Relaxed structures: P63/m Nb3Te4(10-10) on R-3c PrAlO3(11-20)

2 cells of Nb3Te4(10-10) on 2 of PrAlO3(11-20), with [0001] along [2-201]; the film is strained by +3.1% and −1.4% in the plane and −1.1% along its normal. The learned potential PET-MAD placed the film on the substrate, for up to three pairs of terminations. DFT then relaxed up to 6 Å on each side of the interface, with the rest of the substrate held and the rest of the film rigid, and the same atoms of each slab alone.

The interface (28 Al, 24 Nb, 84 O, 28 Pr and 32 Te atoms), relaxed in r2SCAN+rVV10:
196
Lattice="-0.0646 7.5213 0 -10.6049 0 0 0 0 50.4" pbc="T T F"
O -8.955 0.034 6.926
O -3.652 0.034 6.926
O -9.007 3.756 6.981
O -3.704 3.756 6.981
O -5.524 5.655 7.748
O -0.222 5.655 7.748
Pr -8.024 1.894 7.931
Pr -2.722 1.894 7.931
Pr -8.051 5.664 7.895
Pr -2.749 5.664 7.895
O -5.431 1.873 7.962
O -0.128 1.873 7.962
Al -10.496 7.493 8.029
Al -5.194 7.493 8.029
Al -10.49 3.801 8.056
Al -5.188 3.801 8.056
O -6.738 3.827 9.149
O -1.436 3.827 9.149
O -6.696 7.465 9.248
O -1.393 7.465 9.248
O -9.392 7.388 9.443
O -4.09 7.388 9.443
O -9.441 3.869 9.53
O -4.139 3.869 9.53
O -7.99 1.882 10.503
O -2.688 1.882 10.503
Al -7.96 0.009 10.669
Al -2.658 0.009 10.669
Pr -5.331 1.866 10.653
Pr -0.029 1.866 10.653
Al -7.974 3.752 10.667
Al -2.672 3.752 10.667
Pr -5.392 5.663 10.69
Pr -0.09 5.663 10.69
O -7.948 5.639 10.825
O -2.645 5.639 10.825
O -6.554 3.616 11.907
O -1.251 3.616 11.907
O -9.311 0.133 12
O -6.659 0.131 12.046
O -4.009 0.133 12
O -1.357 0.131 12.046
O -9.197 3.643 12.144
O -3.894 3.643 12.144
O -5.351 5.641 13.135
O -0.048 5.641 13.135
Al -5.302 0 13.356
Al 0 0 13.356
Pr -7.97 1.88 13.356
Pr -2.667 1.88 13.356
Al -5.335 3.761 13.356
Al -0.032 3.761 13.356
Pr -8.002 5.641 13.356
Pr -2.7 5.641 13.356
O -5.319 1.88 13.576
O -0.016 1.88 13.576
O -6.771 3.916 14.579
O -1.469 3.916 14.579
O -9.233 7.366 14.579
O -3.931 7.366 14.579
O -9.422 3.916 14.8
O -4.12 3.916 14.8
O -6.582 7.366 14.8
O -1.279 7.366 14.8
O -7.97 1.88 15.803
O -2.667 1.88 15.803
Al -7.954 0 16.023
Al -2.651 0 16.023
Pr -5.319 1.88 16.023
Pr -0.016 1.88 16.023
Al -7.986 3.761 16.023
Al -2.683 3.761 16.023
Pr -5.351 5.641 16.023
Pr -0.048 5.641 16.023
O -8.002 5.641 16.243
O -2.7 5.641 16.243
O -9.39 0.155 17.247
O -4.088 0.155 17.247
O -6.55 3.605 17.247
O -1.247 3.605 17.247
O -6.739 0.155 17.467
O -1.436 0.155 17.467
O -9.201 3.605 17.467
O -3.898 3.605 17.467
O -5.351 5.641 18.47
O -0.048 5.641 18.47
Al -5.302 0 18.69
Al 0 0 18.69
Pr -7.97 1.88 18.69
Pr -2.667 1.88 18.69
Al -5.335 3.761 18.69
Al -0.032 3.761 18.69
Pr -8.002 5.641 18.69
Pr -2.7 5.641 18.69
O -5.319 1.88 18.911
O -0.016 1.88 18.911
O -9.198 7.377 19.879
O -3.908 7.377 19.876
O -6.715 3.932 20.012
O -1.418 3.913 19.966
O -9.377 3.915 20.097
O -4.067 3.926 20.052
O -1.267 7.366 20.143
O -6.567 7.344 20.183
O -2.641 1.882 21.142
O -7.883 1.88 21.163
Pr -0.083 1.915 21.325
Al -2.712 3.769 21.348
Al -7.955 -0.001 21.386
Al -2.669 0 21.355
Pr -5.368 1.91 21.384
Al -8 3.761 21.401
Pr -5.331 5.62 21.378
Pr -0.065 5.64 21.351
O -8.039 5.642 21.646
O -2.724 5.646 21.562
O -9.466 0.167 22.438
O -4.172 0.123 22.47
O -4.058 3.611 22.593
O -9.295 3.537 22.688
O -1.357 3.656 22.69
O -1.473 0.125 22.824
O -6.697 3.678 22.865
O -6.81 0.098 22.993
Al -10.562 0.065 23.826
Al -10.571 3.711 23.894
O -5.393 5.637 23.926
O -0.213 5.64 23.902
Al -5.157 0.034 24.027
Al -5.133 3.739 24.06
Pr -7.888 5.627 24.124
Pr -2.745 5.656 24.074
O -5.389 1.893 24.174
Pr -2.741 1.9 24.158
Pr -7.874 1.912 24.263
O -0.247 1.887 24.256
O -9.238 7.472 24.976
O -3.688 7.496 25.021
O -3.629 3.818 25.106
O -9.337 3.859 25.224
Te -6.499 7.491 26.817
Te -6.479 3.781 27.043
Nb -9.328 7.505 26.951
Nb -9.234 3.784 27.142
Te -0.209 1.846 28.264
Te -0.287 5.663 28.256
Nb -7.896 1.682 28.521
Nb -7.948 5.854 28.58
Te -5.448 1.833 30.194
Te -5.479 5.656 30.199
Te -8.68 3.771 30.602
Te -2.295 3.751 30.74
Te -8.697 0.024 30.753
Te -2.319 7.515 30.75
Nb -0.288 1.898 31.248
Nb -0.323 5.642 31.246
Nb -4.902 3.744 32.184
Nb -4.934 7.504 32.184
Nb -7.193 1.904 32.368
Nb -7.226 5.664 32.368
Nb -1.218 0.015 33.322
Nb -1.25 3.776 33.322
Te -9.829 1.923 33.808
Te -3.394 1.881 33.813
Te -3.426 5.641 33.813
Te -9.861 5.683 33.808
Te -6.603 0.043 34.361
Te -6.636 3.803 34.361
Nb -4.035 0.01 35.934
Nb -4.068 3.771 35.934
Te -1.284 0.002 36.316
Te -1.317 3.763 36.316
Te -5.479 1.885 37.438
Te -5.511 5.646 37.438
Nb -2.729 1.88 37.825
Nb -2.761 5.64 37.825
Te -0.248 1.871 39.502
Te -0.281 5.632 39.502
Te -7.687 3.747 39.764
Te -7.72 7.508 39.764
Te -3.463 0.001 39.933
Te -3.496 3.762 39.933
Nb -5.642 1.88 40.367
Nb -5.674 5.641 40.367
Nb -10.23 3.754 41.467
Nb -10.262 7.515 41.467
Nb -2.065 1.885 41.59
Nb -2.098 5.646 41.59
Nb -6.758 0.004 42.32
Nb -6.79 3.765 42.32
Te -4.82 1.894 43.064
Te -4.852 5.655 43.064
Te -8.766 1.873 43.212
Te -8.798 5.634 43.212
Te -1.423 0.011 43.53
Te -1.455 3.772 43.53

The strained slab of P63/m Nb3Te4(10-10) alone (24 Nb and 32 Te atoms), relaxed in r2SCAN+rVV10:
56
Lattice="-0.0646 7.5213 0 -10.6049 0 0 0 0 30.24" pbc="T T F"
Te -6.61 0.006 6.813
Nb -9.312 3.757 6.774
Te -6.642 3.767 6.813
Nb -9.344 7.517 6.774
Te -0.27 1.866 8.042
Te -0.302 5.626 8.042
Nb -8.053 1.878 8.409
Nb -8.085 5.639 8.409
Te -5.541 1.855 10.065
Te -5.573 5.616 10.065
Te -8.748 0.002 10.59
Te -2.347 3.74 10.614
Te -8.78 3.763 10.59
Te -2.379 7.5 10.614
Nb -0.33 1.876 11.101
Nb -0.362 5.636 11.101
Nb -4.981 3.733 12.06
Nb -5.013 7.493 12.06
Nb -7.273 1.893 12.243
Nb -7.305 5.653 12.243
Nb -1.298 0.004 13.198
Nb -1.33 3.765 13.198
Te -9.909 1.912 13.684
Te -3.474 1.869 13.689
Te -3.506 5.63 13.689
Te -9.941 5.672 13.684
Te -6.683 0.032 14.237
Te -6.715 3.792 14.237
Nb -4.115 -0.001 15.809
Nb -4.147 3.76 15.809
Te -1.396 3.752 16.192
Te -1.429 7.513 16.192
Te -5.558 1.874 17.314
Te -5.591 5.635 17.314
Nb -2.808 1.869 17.701
Nb -2.841 5.629 17.701
Te -0.328 1.86 19.378
Te -0.36 5.621 19.378
Te -7.767 3.736 19.64
Te -7.799 7.497 19.64
Te -3.575 3.751 19.809
Te -3.607 7.512 19.809
Nb -5.721 1.869 20.243
Nb -5.753 5.63 20.243
Nb -10.309 3.744 21.343
Nb -10.342 7.504 21.343
Nb -2.145 1.874 21.466
Nb -2.177 5.635 21.466
Nb -6.87 3.754 22.196
Nb -6.902 7.514 22.196
Te -4.899 1.883 22.939
Te -4.931 5.644 22.939
Te -8.845 1.862 23.087
Te -8.878 5.623 23.087
Te -1.502 0 23.406
Te -1.535 3.761 23.406

The interface (28 Al, 24 Nb, 84 O, 28 Pr and 32 Te atoms), relaxed in r2SCAN+rVV10:
196
Lattice="-0.0646 7.5213 0 -10.6049 0 0 0 0 50.4" pbc="T T F"
O -6.969 0.028 6.869
O -1.667 0.028 6.869
O -8.977 3.734 6.866
O -3.674 3.734 6.866
O -10.651 5.643 7.747
O -5.349 5.643 7.747
Pr -7.972 1.882 7.848
Pr -2.67 1.882 7.848
Pr -8.004 5.645 7.789
Pr -2.701 5.645 7.789
O -5.319 1.878 7.924
O -0.017 1.878 7.924
Al -10.43 3.784 7.97
Al -5.127 3.784 7.97
Al -5.577 7.5 7.971
Al -0.275 7.5 7.971
O -6.758 3.823 8.993
O -1.456 3.823 8.993
O -9.25 7.459 9.001
O -3.948 7.459 9.001
O -9.449 3.829 9.479
O -4.146 3.829 9.479
O -6.559 7.449 9.479
O -1.256 7.449 9.479
O -7.968 1.88 10.438
O -2.666 1.88 10.438
Al -7.96 0.009 10.582
Al -2.658 0.009 10.582
Pr -5.319 1.881 10.569
Pr -0.016 1.881 10.569
Al -7.98 3.751 10.581
Al -2.678 3.751 10.581
Pr -5.35 5.643 10.598
Pr -0.048 5.643 10.598
O -8.003 5.64 10.711
O -2.701 5.64 10.711
O -9.398 0.114 11.798
O -4.096 0.114 11.798
O -6.542 3.647 11.796
O -1.239 3.647 11.796
O -6.757 0.118 12.073
O -1.455 0.118 12.073
O -9.183 3.641 12.073
O -3.881 3.641 12.073
O -5.351 5.641 13.047
O -0.048 5.641 13.047
Al -5.302 0 13.268
Al 0 0 13.268
Pr -7.97 1.88 13.268
Pr -2.667 1.88 13.268
Al -5.335 3.761 13.268
Al -0.032 3.761 13.268
Pr -8.002 5.641 13.268
Pr -2.7 5.641 13.268
O -5.319 1.88 13.488
O -0.016 1.88 13.488
O -6.771 3.916 14.491
O -1.469 3.916 14.491
O -9.233 7.366 14.491
O -3.931 7.366 14.491
O -9.422 3.916 14.711
O -4.12 3.916 14.711
O -6.582 7.366 14.711
O -1.279 7.366 14.711
O -7.97 1.88 15.715
O -2.667 1.88 15.715
Al -7.954 0 15.935
Al -2.651 0 15.935
Pr -5.319 1.88 15.935
Pr -0.016 1.88 15.935
Al -7.986 3.761 15.935
Al -2.683 3.761 15.935
Pr -5.351 5.641 15.935
Pr -0.048 5.641 15.935
O -8.002 5.641 16.155
O -2.7 5.641 16.155
O -9.39 0.155 17.158
O -4.088 0.155 17.158
O -6.55 3.605 17.158
O -1.247 3.605 17.158
O -6.739 0.155 17.379
O -1.436 0.155 17.379
O -9.201 3.605 17.379
O -3.898 3.605 17.379
O -5.351 5.641 18.382
O -0.048 5.641 18.382
Al -5.302 0 18.602
Al 0 0 18.602
Pr -7.97 1.88 18.602
Pr -2.667 1.88 18.602
Al -5.335 3.761 18.602
Al -0.032 3.761 18.602
Pr -8.002 5.641 18.602
Pr -2.7 5.641 18.602
O -5.319 1.88 18.823
O -0.016 1.88 18.823
O -6.811 3.89 19.783
O -1.514 3.88 19.776
O -9.188 7.389 19.781
O -3.896 7.404 19.783
O -9.454 3.889 20.098
O -4.155 3.874 20.084
O -6.552 7.399 20.094
O -1.248 7.402 20.084
O -7.975 1.883 21.138
O -2.671 1.881 21.152
Al -2.706 7.505 21.247
Pr -10.607 1.886 21.293
Pr -5.336 1.878 21.254
Al -7.994 3.775 21.284
Al -2.681 3.775 21.254
Pr -5.367 5.628 21.281
Pr -10.641 5.651 21.321
Al -8.026 7.509 21.294
O -2.713 5.639 21.398
O -7.994 5.641 21.463
O -9.462 0.071 22.368
O -4.099 0.069 22.397
O -6.495 3.679 22.358
O -1.215 3.701 22.397
O -1.455 0.041 22.832
O -6.749 0.089 22.844
O -3.907 3.71 22.831
O -9.184 3.692 22.87
Al -5.166 0.028 23.837
Pr -2.671 1.859 23.887
Al -5.516 3.735 23.881
O -0.071 5.633 23.875
O -5.344 5.672 23.867
Pr -2.705 5.662 23.871
Al -10.402 0.019 23.956
O -5.292 1.861 24.046
O -0.053 1.881 24.01
Al -0.205 3.74 23.953
Pr -8.001 5.606 24.012
Pr -7.969 1.917 24.065
O -1.863 3.78 24.886
O -8.906 7.501 24.918
O -6.923 3.79 24.982
O -3.775 7.494 25.055
Nb -2.63 3.742 26.832
Nb -3.086 7.506 26.924
Te -10.378 3.762 27.039
Te -0.415 7.504 27.027
Te -4.337 1.956 28.212
Te -4.362 5.51 28.212
Nb -1.492 2.09 28.541
Nb -1.514 5.39 28.554
Te -9.619 1.845 30.199
Te -9.649 5.594 30.202
Te -2.284 7.508 30.619
Te -6.456 7.486 30.727
Te -6.46 3.725 30.753
Te -2.268 3.744 30.766
Nb -4.434 1.882 31.238
Nb -4.465 5.6 31.236
Nb -9.066 3.716 32.188
Nb -9.098 7.477 32.188
Nb -0.752 1.877 32.371
Nb -0.785 5.637 32.371
Nb -5.414 3.749 33.326
Nb -5.447 7.51 33.326
Te -7.558 1.853 33.816
Te -3.388 1.895 33.812
Te -7.59 5.614 33.816
Te -3.42 5.656 33.812
Te -0.162 0.015 34.365
Te -0.195 3.776 34.365
Nb -8.232 3.744 35.937
Nb -8.264 7.505 35.937
Te -5.481 3.736 36.32
Te -5.513 7.497 36.32
Te -9.643 1.858 37.442
Te -9.675 5.619 37.442
Nb -6.893 1.853 37.829
Nb -6.925 5.613 37.829
Te -4.412 1.844 39.506
Te -4.444 5.605 39.506
Te -1.246 3.72 39.767
Te -1.279 7.481 39.767
Te -7.66 3.735 39.937
Te -7.692 7.496 39.937
Nb -9.806 1.853 40.371
Nb -9.838 5.614 40.371
Nb -3.789 3.727 41.471
Nb -3.821 7.488 41.471
Nb -6.229 1.858 41.594
Nb -6.262 5.619 41.594
Nb -0.349 3.738 42.324
Nb -0.382 7.498 42.324
Te -8.984 1.867 43.067
Te -9.016 5.628 43.067
Te -2.325 1.846 43.215
Te -2.357 5.607 43.215
Te -5.619 3.745 43.534
Te -5.651 7.505 43.534

The interface (28 Al, 24 Nb, 84 O, 28 Pr and 32 Te atoms), relaxed in r2SCAN+rVV10:
196
Lattice="-0.0646 7.5213 0 -10.6049 0 0 0 0 50.4" pbc="T T F"
O -6.969 0.028 6.829
O -1.667 0.028 6.829
O -8.977 3.734 6.825
O -3.674 3.734 6.825
O -10.651 5.643 7.707
Pr -8.004 5.645 7.748
O -5.349 5.643 7.707
Pr -2.701 5.645 7.748
Pr -7.972 1.882 7.808
Pr -2.67 1.882 7.808
O -5.319 1.878 7.884
O -0.017 1.878 7.884
Al -10.43 3.784 7.929
Al -5.127 3.784 7.929
Al -5.577 7.5 7.93
Al -0.275 7.5 7.93
O -6.758 3.823 8.952
O -1.456 3.823 8.952
O -9.25 7.459 8.961
O -3.948 7.459 8.961
O -9.449 3.829 9.438
O -4.146 3.829 9.438
O -6.559 7.449 9.438
O -1.256 7.449 9.438
O -7.968 1.88 10.398
O -2.666 1.88 10.398
Al -7.96 0.009 10.541
Al -2.658 0.009 10.541
Pr -5.319 1.881 10.528
Pr -0.016 1.881 10.528
Al -7.98 3.751 10.54
Al -2.678 3.751 10.54
Pr -5.35 5.643 10.557
Pr -0.048 5.643 10.557
O -8.003 5.64 10.67
O -2.701 5.64 10.67
O -9.398 0.114 11.758
O -4.096 0.114 11.758
O -6.542 3.647 11.756
O -1.239 3.647 11.756
O -6.757 0.118 12.033
O -1.455 0.118 12.033
O -9.183 3.641 12.033
O -3.881 3.641 12.033
O -5.351 5.641 13.007
O -0.048 5.641 13.007
Al -5.302 0 13.227
Al 0 0 13.227
Pr -7.97 1.88 13.227
Pr -2.667 1.88 13.227
Al -5.335 3.761 13.227
Al -0.032 3.761 13.227
Pr -8.002 5.641 13.227
Pr -2.7 5.641 13.227
O -5.319 1.88 13.448
O -0.016 1.88 13.448
O -6.771 3.916 14.451
O -1.469 3.916 14.451
O -9.233 7.366 14.451
O -3.931 7.366 14.451
O -9.422 3.916 14.671
O -4.12 3.916 14.671
O -6.582 7.366 14.671
O -1.279 7.366 14.671
O -7.97 1.88 15.674
O -2.667 1.88 15.674
Al -7.954 0 15.895
Al -2.651 0 15.895
Pr -5.319 1.88 15.895
Pr -0.016 1.88 15.895
Al -7.986 3.761 15.895
Al -2.683 3.761 15.895
Pr -5.351 5.641 15.895
Pr -0.048 5.641 15.895
O -8.002 5.641 16.115
O -2.7 5.641 16.115
O -9.39 0.155 17.118
O -4.088 0.155 17.118
O -6.55 3.605 17.118
O -1.247 3.605 17.118
O -6.739 0.155 17.338
O -1.436 0.155 17.338
O -9.201 3.605 17.338
O -3.898 3.605 17.338
O -5.351 5.641 18.342
O -0.048 5.641 18.342
Al -5.302 0 18.562
Al 0 0 18.562
Pr -7.97 1.88 18.562
Pr -2.667 1.88 18.562
Al -5.335 3.761 18.562
Al -0.032 3.761 18.562
Pr -8.002 5.641 18.562
Pr -2.7 5.641 18.562
O -5.319 1.88 18.782
O -0.016 1.88 18.782
O -6.826 3.887 19.727
O -1.517 3.889 19.739
O -9.185 7.393 19.725
O -3.887 7.392 19.734
O -9.462 3.882 20.058
O -4.16 3.884 20.06
O -6.551 7.403 20.059
O -1.252 7.401 20.057
O -7.979 1.881 21.101
O -2.677 1.881 21.098
Pr -5.325 1.875 21.219
Pr -0.03 1.89 21.217
Al -7.991 3.773 21.235
Al -2.696 3.772 21.242
Pr -0.062 5.636 21.245
Al -8.028 7.512 21.23
Al -2.727 7.511 21.244
Pr -5.355 5.647 21.258
O -8.009 5.644 21.41
O -2.71 5.641 21.417
O -9.467 0.078 22.286
O -4.166 0.082 22.312
O -6.489 3.682 22.29
O -1.211 3.683 22.322
O -1.483 0.074 22.833
O -9.194 3.691 22.837
O -6.774 0.076 22.851
O -3.877 3.688 22.852
Al -10.443 0.026 23.793
Al -5.545 3.735 23.812
Al -0.231 3.737 23.832
O -5.35 5.631 23.831
O -0.078 5.646 23.798
Al -5.117 0.028 23.855
Pr -8.033 5.665 23.932
Pr -8.008 1.865 24.008
O -5.322 1.894 24.038
Pr -2.669 1.888 24.014
O -0.043 1.876 23.989
Pr -2.702 5.632 23.951
O -7.026 3.802 24.872
O -9.094 7.49 24.895
O -3.709 7.489 24.911
O -1.622 3.794 24.987
Te -6.254 7.423 27.08
Te -6.058 3.69 27.416
Te -9.449 5.57 27.404
Te -9.371 1.864 27.529
Te -2.756 1.768 27.646
Te -2.835 5.612 27.657
Nb -0.846 3.734 28.294
Nb -0.827 7.441 28.324
Nb -5.381 1.559 29.108
Nb -8.063 3.886 29.223
Nb -5.491 5.747 29.168
Nb -8.002 7.329 29.208
Nb -1.845 1.819 30.305
Nb -1.903 5.551 30.313
Te -4.108 3.668 30.73
Te -4.024 7.452 30.834
Te -10.484 3.708 30.868
Te -10.504 7.436 30.883
Te -7.284 1.81 31.076
Te -7.308 5.589 31.248
Nb -4.817 1.816 32.88
Nb -4.849 5.576 32.88
Te -2.066 1.808 33.263
Te -2.098 5.569 33.263
Te -6.26 3.691 34.385
Te -6.293 7.452 34.385
Nb -3.51 3.685 34.772
Nb -3.542 7.446 34.772
Te -0.936 3.648 36.344
Te -0.968 7.409 36.344
Te -8.312 1.77 36.898
Te -4.148 1.809 36.889
Te -8.344 5.531 36.898
Te -4.181 5.57 36.889
Nb -6.319 3.674 37.384
Nb -6.351 7.435 37.384
Nb -0.348 1.788 38.336
Nb -0.381 5.549 38.336
Nb -2.672 3.709 38.52
Nb -2.705 7.47 38.52
Nb -7.296 1.806 39.477
Nb -7.328 5.566 39.477
Te -9.475 3.678 39.968
Te -5.31 3.701 39.978
Te -9.508 7.439 39.968
Te -5.342 7.462 39.978
Te -2.092 1.827 40.507
Te -2.124 5.587 40.507
Nb -10.133 1.806 42.116
Nb -10.165 5.567 42.116
Te -7.288 1.818 42.541
Te -7.32 5.578 42.541
Nb -8.959 3.689 43.75
Te -1.019 3.677 43.697
Nb -8.991 7.45 43.75
Te -1.051 7.438 43.697

The strained slab of P63/m Nb3Te4(10-10) alone (24 Nb and 32 Te atoms), relaxed in r2SCAN+rVV10:
56
Lattice="-0.0646 7.5213 0 -10.6049 0 0 0 0 30.24" pbc="T T F"
Te -6.24 3.706 6.873
Te -6.276 7.456 6.862
Te -9.469 1.833 7.21
Te -9.527 5.593 7.161
Te -2.819 1.816 7.345
Te -2.857 5.581 7.354
Nb -0.874 3.71 8.057
Nb -0.903 7.472 8.057
Nb -5.504 1.806 8.804
Nb -5.567 5.589 8.824
Nb -8.075 3.798 8.927
Nb -8.104 7.389 8.927
Nb -1.928 1.825 10.029
Nb -1.974 5.582 10.038
Te -4.148 3.701 10.447
Te -4.175 7.47 10.453
Te -10.543 3.726 10.618
Te -10.574 7.468 10.617
Te -7.363 1.834 10.825
Te -7.375 5.594 10.909
Nb -4.924 1.83 12.553
Nb -4.956 5.591 12.553
Te -2.173 1.822 12.936
Te -2.205 5.583 12.936
Te -6.367 3.705 14.058
Te -6.4 7.466 14.058
Nb -3.618 3.7 14.444
Nb -3.65 7.46 14.444
Te -1.043 3.663 16.017
Te -1.075 7.423 16.017
Te -8.419 1.785 16.57
Te -4.255 1.824 16.561
Te -8.451 5.545 16.57
Te -4.288 5.584 16.561
Nb -6.426 3.689 17.056
Nb -6.458 7.449 17.056
Nb -0.456 1.803 18.009
Nb -0.488 5.563 18.009
Nb -2.78 3.724 18.192
Nb -2.812 7.484 18.192
Nb -7.403 1.82 19.15
Nb -7.436 5.581 19.15
Te -9.582 3.693 19.64
Te -9.615 7.454 19.64
Te -5.417 3.716 19.65
Te -5.449 7.477 19.65
Te -2.199 1.841 20.18
Te -2.232 5.602 20.18
Nb -10.24 1.821 21.788
Nb -10.273 5.581 21.788
Te -7.395 1.832 22.214
Te -7.427 5.593 22.214
Nb -9.066 3.704 23.422
Te -1.126 3.692 23.369
Nb -9.099 7.464 23.422
Te -1.158 7.452 23.369
